Relaxed structures from a DFT study of a Si dangling bond (backed by three Si, a centre of the Pb family) near the interface of SiO2 on Si(001) (model 2)

They can include metastable forms and reference structures, such as a clean host or a free molecule. Learned potentials proposed many of the starting structures, and made any amorphous part.

A periodic cell (H11O168Si334, charge +1), relaxed in HSE06:
513
Lattice="12.1738 12.1738 0 -12.1738 12.1738 0 0.0833 -0.0539 29.9199" pbc="T T T"
H -0.067 8.163 0.069
H -0.082 20.328 0.061
Si -3.125 6.947 0.225
Si -3.137 19.109 0.229
Si -5.142 10.733 0.546
Si 7.03 10.75 0.548
Si 4.093 5.263 0.675
O -4.331 7.942 0.684
O 7.83 7.926 0.683
Si 4.101 17.435 0.679
Si -11.229 12.583 0.826
Si 0.936 12.58 0.834
O -3.583 5.584 0.962
O -3.595 17.747 0.973
Si -2.129 3.01 1.106
O 3.892 6.804 1.086
Si -1.027 7.75 1.105
Si -2.135 15.18 1.117
O 3.898 18.989 1.078
Si -1.035 19.915 1.103
Si 0.002 4.106 1.231
O 2.045 11.428 1.168
O -10.047 11.505 1.181
H 3.529 13.4 1.167
Si 4.915 13.932 1.239
Si 0.005 16.262 1.23
Si -1.257 11.632 1.286
Si 10.924 11.632 1.274
Si -6.857 14.078 1.38
O 2.991 9.104 1.902
O 3.005 21.297 1.897
Si -4.858 8.837 1.968
Si 7.315 8.849 1.954
Si 6.157 12.227 2.223
Si 1.113 2.34 2.292
Si -3.444 4.593 2.255
Si -5.965 12.178 2.273
Si 1.129 14.509 2.305
Si -3.432 16.769 2.27
Si 3.547 7.662 2.434
Si 4.739 15.937 2.374
Si -7.455 15.995 2.439
Si 3.545 19.839 2.422
Si -0.131 6.072 2.48
Si -1.174 9.645 2.486
Si -9.65 10.579 2.468
Si 2.52 10.567 2.471
Si -2.243 13.316 2.501
Si 9.929 13.317 2.49
Si -0.13 18.237 2.473
Si -1.18 21.818 2.475
Si -6.583 8.001 3.521
Si 5.593 8.015 3.521
Si 6.735 16.443 3.548
Si -3.134 9.183 3.638
Si 9.032 9.19 3.631
Si 4.362 11.499 3.623
Si 7.937 12.832 3.645
Si -5.406 16.454 3.597
Si 2.931 2.957 3.695
Si 1.793 6.68 3.705
Si -7.837 11.517 3.655
Si -4.195 12.829 3.712
Si 2.96 15.18 3.681
Si 1.795 18.853 3.701
Si -1.902 5.456 3.838
Si 0.644 10.217 3.841
Si -1.893 17.635 3.849
Si 0.638 22.396 3.827
Si -0.527 1.81 3.884
Si -0.518 13.984 3.89
Si -6.04 6.123 4.907
Si 6.129 6.148 4.921
Si 2.399 4.84 5.041
Si -7.208 9.717 5.027
Si 4.942 9.722 5.03
Si 8.495 10.995 5.026
Si -8.49 13.339 5.019
Si 3.684 13.341 4.977
Si -4.861 14.647 5.033
Si 7.313 14.65 4.996
Si 2.394 17.014 5.048
Si -2.533 7.346 5.059
Si -3.658 10.97 5.059
Si 0.059 12.101 5.138
Si -2.53 19.532 5.056
Si 0.051 24.276 5.13
Si -1.199 3.653 5.165
Si 1.228 8.426 5.181
Si -1.194 15.826 5.171
Si 1.23 20.605 5.166
Si 4.292 5.476 6.315
Si 4.293 17.651 6.308
Si -4.316 6.7 6.414
Si -0.668 7.883 6.439
Si -9.063 9.101 6.4
Si 3.109 9.094 6.411
Si -5.458 10.357 6.43
Si 6.709 10.362 6.414
Si -1.815 11.536 6.426
Si 10.34 11.537 6.407
Si -10.289 12.73 6.436
Si 1.904 12.738 6.421
Si -6.68 14.004 6.384
Si 5.492 14.003 6.352
Si 9.115 15.205 6.43
Si -4.306 18.881 6.42
Si -0.664 20.066 6.436
Si 0.625 4.262 6.483
Si -3.045 15.209 6.45
Si 0.627 16.446 6.491
Si 3.682 7.271 7.749
Si 6.099 12.188 7.742
Si -7.289 15.839 7.731
Si 4.887 15.832 7.715
Si 3.688 19.447 7.739
Si 1.255 2.399 7.777
Si -3.668 4.869 7.767
Si -0.021 6.085 7.816
Si -4.89 8.522 7.781
Si 7.281 8.534 7.775
Si -1.225 9.719 7.794
Si -9.685 10.915 7.781
Si 2.488 10.92 7.777
Si -6.071 12.181 7.757
Si -2.425 13.362 7.775
Si 9.744 13.365 7.762
Si 1.259 14.572 7.771
Si -3.668 17.05 7.776
Si -0.025 18.265 7.816
Si -1.23 21.902 7.783
Si -0.587 1.776 9.118
Si 3.071 3.036 9.122
Si 1.838 6.713 9.123
Si -6.708 7.913 9.136
Si 5.468 7.914 9.134
Si -3.059 9.115 9.13
Si 9.114 9.119 9.126
Si 0.631 10.331 9.119
Si -7.879 11.569 9.128
Si 4.297 11.572 9.12
Si -4.243 12.755 9.12
Si 7.926 12.756 9.109
Si -0.577 13.951 9.12
Si 3.076 15.21 9.114
Si -5.48 16.425 9.133
Si 6.692 16.42 9.124
Si 1.84 18.892 9.116
Si 0.625 22.503 9.116
Si -1.847 5.455 9.151
Si -1.845 17.638 9.157
Si 2.449 17.049 10.448
Si -1.225 3.596 10.46
Si 2.446 4.874 10.456
Si -6.07 6.095 10.473
Si 6.104 6.1 10.478
Si -2.44 7.311 10.487
Si 1.233 8.533 10.507
Si -7.3 9.753 10.491
Si 4.874 9.756 10.486
Si -3.641 10.941 10.492
Si 8.531 10.945 10.486
Si 0.028 12.131 10.509
Si -8.502 13.376 10.494
Si 3.673 13.376 10.489
Si -4.88 14.562 10.466
Si 7.293 14.56 10.46
Si -1.222 15.772 10.459
Si -2.443 19.491 10.489
Si 1.231 20.707 10.504
Si 0.026 24.306 10.506
Si 0.604 4.248 11.781
Si 4.278 5.481 11.813
Si -4.258 6.726 11.845
Si -0.623 7.937 11.848
Si -5.474 10.366 11.837
Si 6.7 10.367 11.834
Si -3.049 15.132 11.806
Si 9.121 15.13 11.805
Si 0.609 16.425 11.777
Si 4.278 17.653 11.809
Si -4.258 18.903 11.849
Si -0.624 20.112 11.849
Si -9.126 9.186 11.862
Si 3.05 9.187 11.862
Si -1.803 11.499 11.866
Si 10.369 11.5 11.863
Si -10.312 12.737 11.87
Si 1.865 12.738 11.869
Si -6.683 13.961 11.864
Si 5.491 13.961 11.86
Si 1.251 2.44 13.127
Si -3.669 4.818 13.078
Si -0.048 6.067 13.119
Si 3.693 7.335 13.131
Si 1.252 14.615 13.125
Si -3.668 16.993 13.079
Si -0.047 18.241 13.117
Si 3.693 19.508 13.129
Si -4.818 8.598 13.207
Si 7.355 8.602 13.208
Si -2.459 13.305 13.199
Si 9.714 13.305 13.198
Si -7.265 15.829 13.165
Si 4.909 15.828 13.162
Si -1.187 9.719 13.315
Si -9.74 10.943 13.341
Si 2.435 10.943 13.34
Si -6.137 12.122 13.257
Si 6.036 12.122 13.255
Si -1.188 21.895 13.315
Si -0.573 1.79 14.433
Si -1.899 5.417 14.447
Si 1.804 6.738 14.362
Si -0.572 13.966 14.433
Si -1.897 17.591 14.448
Si 1.805 18.912 14.36
Si 3.085 3.036 14.481
Si -6.652 7.958 14.495
Si 5.522 7.96 14.496
Si 3.085 15.209 14.479
Si -5.426 16.434 14.514
Si 6.747 16.433 14.513
Si -4.298 12.685 14.584
Si 7.875 12.685 14.584
Si -3.036 9.164 14.688
Si 9.138 9.166 14.689
Si -7.905 11.496 14.741
Si 4.27 11.496 14.74
Si 0.606 10.344 14.756
Si 0.605 22.519 14.757
Si 2.549 4.981 15.665
Si 2.548 17.155 15.663
Si -1.2 3.592 15.76
Si -5.813 6.2 15.789
Si -2.769 7.107 15.843
Si -4.772 14.607 15.835
Si 7.402 14.607 15.835
Si -1.201 15.766 15.762
Si -5.812 18.375 15.789
Si -2.768 19.282 15.842
Si -8.509 13.457 15.943
Si 3.664 13.457 15.941
Si -0.02 0.146 16
Si 1.161 8.343 15.956
Si -0.019 12.32 15.998
Si 1.161 20.517 15.955
Si -7.312 9.563 16.101
Si 4.862 9.565 16.102
Si -3.684 10.98 16.141
Si 8.489 10.981 16.143
O -4.301 6.651 16.404
O -4.299 18.826 16.404
Si 0.616 4.482 16.921
Si 0.615 16.656 16.921
Si 4.232 6.033 16.994
Si 4.231 18.206 16.993
Si -0.689 7.281 17.102
Si -0.689 19.455 17.101
Si -2.067 12.444 17.222
Si 10.106 12.445 17.225
Si -6.611 14.158 17.176
Si 5.562 14.159 17.175
Si -2.824 14.768 17.166
Si 9.351 14.769 17.165
Si 3.212 8.213 17.268
Si -10.381 13.097 17.327
Si 1.793 13.097 17.326
Si 3.212 20.386 17.268
Si -5.428 9.962 17.529
Si 6.745 9.964 17.532
O -0.055 5.847 17.559
O -0.054 18.021 17.559
O -6.854 15.514 18.038
O 5.318 15.514 18.037
H -10.013 11.972 18.221
H 2.161 11.973 18.221
O -6.171 13.023 18.239
O 6.001 13.023 18.238
Si 1.467 3.014 18.491
O -0.846 8.062 18.507
Si 1.465 15.187 18.489
O -0.845 20.238 18.505
O -3.049 3.359 18.623
O -3.057 15.526 18.627
Si 4.279 4.407 18.665
Si 4.276 16.58 18.664
O 2.995 8.494 18.876
O 2.994 20.667 18.876
O 2.902 3.614 18.997
Si -6.159 11.611 19.007
Si 6.013 11.613 19.009
O 2.9 15.787 18.997
O -2.241 10.159 19.142
O 9.933 10.159 19.145
Si -4.891 8.403 19.341
Si 7.284 8.405 19.343
O -3.341 7.859 19.412
Si -1.676 11.653 19.381
Si 10.497 11.654 19.384
O -3.34 20.032 19.413
O -5.917 7.136 19.491
O 6.257 7.139 19.493
Si -1.925 8.638 19.532
Si -1.924 20.812 19.532
O -7.642 11.368 19.619
O 4.53 11.37 19.622
O 0.5 2.957 19.787
O -0.111 11.696 19.843
O 0.494 15.131 19.784
O -0.112 23.87 19.848
O 4.887 4.941 20.062
O 4.883 17.114 20.061
O -5.113 11.7 20.243
O 7.06 11.704 20.244
Si -3.27 15.375 20.229
Si 8.909 15.378 20.225
Si 2.937 8.311 20.485
O -4.275 14.149 20.512
O 7.903 14.152 20.499
Si 2.937 20.484 20.485
Si 5.385 6.363 20.635
H -5.109 9.224 20.553
H 7.068 9.226 20.555
O -2.529 12.233 20.629
O 9.643 12.232 20.633
Si 5.384 18.535 20.634
O -9.846 12.19 20.795
O 2.326 12.187 20.8
O -1.846 2.884 20.919
O 1.443 7.895 20.937
O -1.85 15.058 20.92
O 1.444 20.063 20.937
O -3.917 4.492 20.966
O 4.072 7.255 20.983
O -1.195 8.652 20.961
Si -8.524 11.259 20.962
Si 3.65 11.259 20.966
Si -4.051 12.632 21.013
Si 8.121 12.638 21.012
O -3.924 16.662 20.971
O 4.074 19.431 20.983
O -1.192 20.824 20.96
Si -0.267 2.764 21.184
O -8.938 9.723 21.187
O 3.238 9.723 21.189
Si -11.422 12.11 21.166
Si 0.749 12.109 21.165
Si -0.27 14.937 21.181
Si 0.025 7.905 21.715
Si 0.025 20.076 21.715
O 0.184 1.324 21.754
O -0.462 6.373 21.813
O 0.18 13.498 21.751
O -0.468 18.546 21.819
O -5.858 5.985 21.913
O -5.859 18.163 21.916
O -7.636 11.699 22.229
O 4.539 11.696 22.233
O 0.11 3.854 22.295
O 0.619 10.992 22.295
O 0.107 16.026 22.293
Si -4.833 16.957 22.292
Si 7.345 16.954 22.288
O 0.635 23.166 22.297
H -4.229 12.494 22.46
H 7.942 12.508 22.459
O -5.598 15.594 22.745
O 6.588 15.585 22.734
Si -0.177 5.285 22.955
Si -0.178 17.455 22.957
O 0.116 8.635 23.167
O 0.119 20.808 23.166
O -3.931 5.213 23.571
Si 0.038 10.206 23.558
O -3.93 17.384 23.574
Si 0.045 22.379 23.556
O 1.136 5.777 23.734
O -7.21 13.74 23.735
O 4.98 13.73 23.737
O 1.137 17.945 23.732
O -1.477 10.728 23.811
O 10.709 10.736 23.804
Si -7.58 12.176 23.762
Si 4.6 12.169 23.767
O -1.372 5.303 24.024
O -1.371 17.466 24.031
Si -6.074 14.816 24.081
Si 6.109 14.815 24.076
O -9.023 11.908 24.437
O 3.152 11.915 24.44
Si -2.763 4.795 24.617
O -6.46 11.401 24.615
O 5.712 11.377 24.616
Si -2.763 16.959 24.618
O -2.63 3.186 24.753
O -3.979 10.628 24.826
O 8.205 10.627 24.786
O -4.857 14.038 24.831
O 7.326 14.046 24.832
O -2.636 15.348 24.753
O 0.965 10.494 24.86
O 0.969 22.657 24.863
O 3.211 5.207 25.035
O 5.585 6.345 24.965
O -5.874 8.889 25.006
O 6.328 8.863 24.976
Si -2.456 11.09 25.042
Si 9.72 11.097 25.029
O 3.22 17.402 25.031
O 5.596 18.531 24.965
O -6.714 15.906 25.077
O 5.461 15.918 25.05
Si 1.629 5.401 25.206
O -2.528 12.707 25.229
O 9.649 12.713 25.218
Si 1.636 17.572 25.203
Si -5.469 10.403 25.377
Si 6.724 10.381 25.355
Si -3.355 14.084 25.443
Si 8.827 14.093 25.445
Si 4.723 5.088 25.496
Si -9.796 10.975 25.495
Si 2.378 10.979 25.493
Si 4.732 17.268 25.491
O 0.947 3.985 25.641
O 0.968 16.148 25.636
Si -6.152 7.594 25.907
Si 6.026 7.588 25.896
O -8.877 9.711 25.914
O 3.294 9.71 25.898
O -3.002 5.475 26.072
O -3.008 17.622 26.08
O 1.264 6.622 26.209
O -1.866 10.193 26.247
O 10.303 10.202 26.24
O 1.25 18.788 26.203
O -9.296 14.6 26.555
O 2.899 14.6 26.561
Si 1.354 2.907 26.783
O -4.828 7.24 26.76
Si 1.376 15.077 26.785
O -4.836 19.385 26.759
O 0.421 1.56 26.853
O -7.354 7.885 26.945
O 4.828 7.897 26.931
O -10.049 11.762 26.879
O 2.125 11.752 26.886
O 0.437 13.733 26.853
O 6.657 10.542 26.985
O -5.562 10.601 27.007
O -3.431 14.376 27.032
O 8.767 14.386 27.031
O 4.715 5.137 27.117
O 4.731 17.311 27.107
H -8.58 14.829 27.15
H 3.62 14.804 27.162
Si -3.917 6.019 27.288
Si -8.475 8.973 27.303
Si 3.716 8.995 27.294
Si -3.926 18.169 27.291
O -0.163 8.505 27.515
O -0.18 20.674 27.504
Si 1.081 7.433 27.597
Si -1.048 9.877 27.588
Si 1.057 19.595 27.591
Si -1.058 22.051 27.582
Si -11.286 12.402 27.683
Si 0.894 12.402 27.689
O -4.895 16.945 27.774
O 7.295 16.975 27.774
O 2.414 8.294 27.942
O -0.175 11.209 27.883
O 2.392 20.453 27.941
O -0.171 23.376 27.88
O -6.817 15.075 28.125
O 5.418 15.078 28.094
O 1.166 3.688 28.17
O 1.173 15.859 28.168
Si -6.432 16.666 28.157
Si 5.76 16.668 28.153
O 4.418 10.036 28.33
O 5.482 12.454 28.29
O -7.782 10.001 28.362
Si -6.398 10.85 28.394
Si 5.825 10.859 28.364
O -6.826 12.437 28.373
O -3.046 6.581 28.541
O -2.888 12.328 28.537
O 9.295 12.333 28.528
Si -3.325 13.881 28.545
Si 8.866 13.892 28.547
O -3.062 18.725 28.548
O 0.911 6.279 28.741
O 0.878 18.443 28.734
O -2.172 9.787 28.779
O -2.178 21.963 28.773
Si -6.371 13.823 29.041
Si 5.85 13.836 29.053
O -10.894 12.905 29.178
O 1.269 12.905 29.186
Si 1.292 4.793 29.313
O -4.778 13.929 29.27
O 7.443 13.974 29.298
Si 1.291 16.965 29.312
O -2.324 2.656 29.42
O -2.383 14.834 29.437
Si -2.771 11.088 29.608
Si 9.396 11.094 29.601
O -6.706 17.273 29.621
O 5.464 17.291 29.604
O 2.853 4.734 29.807
O 2.845 16.935 29.808
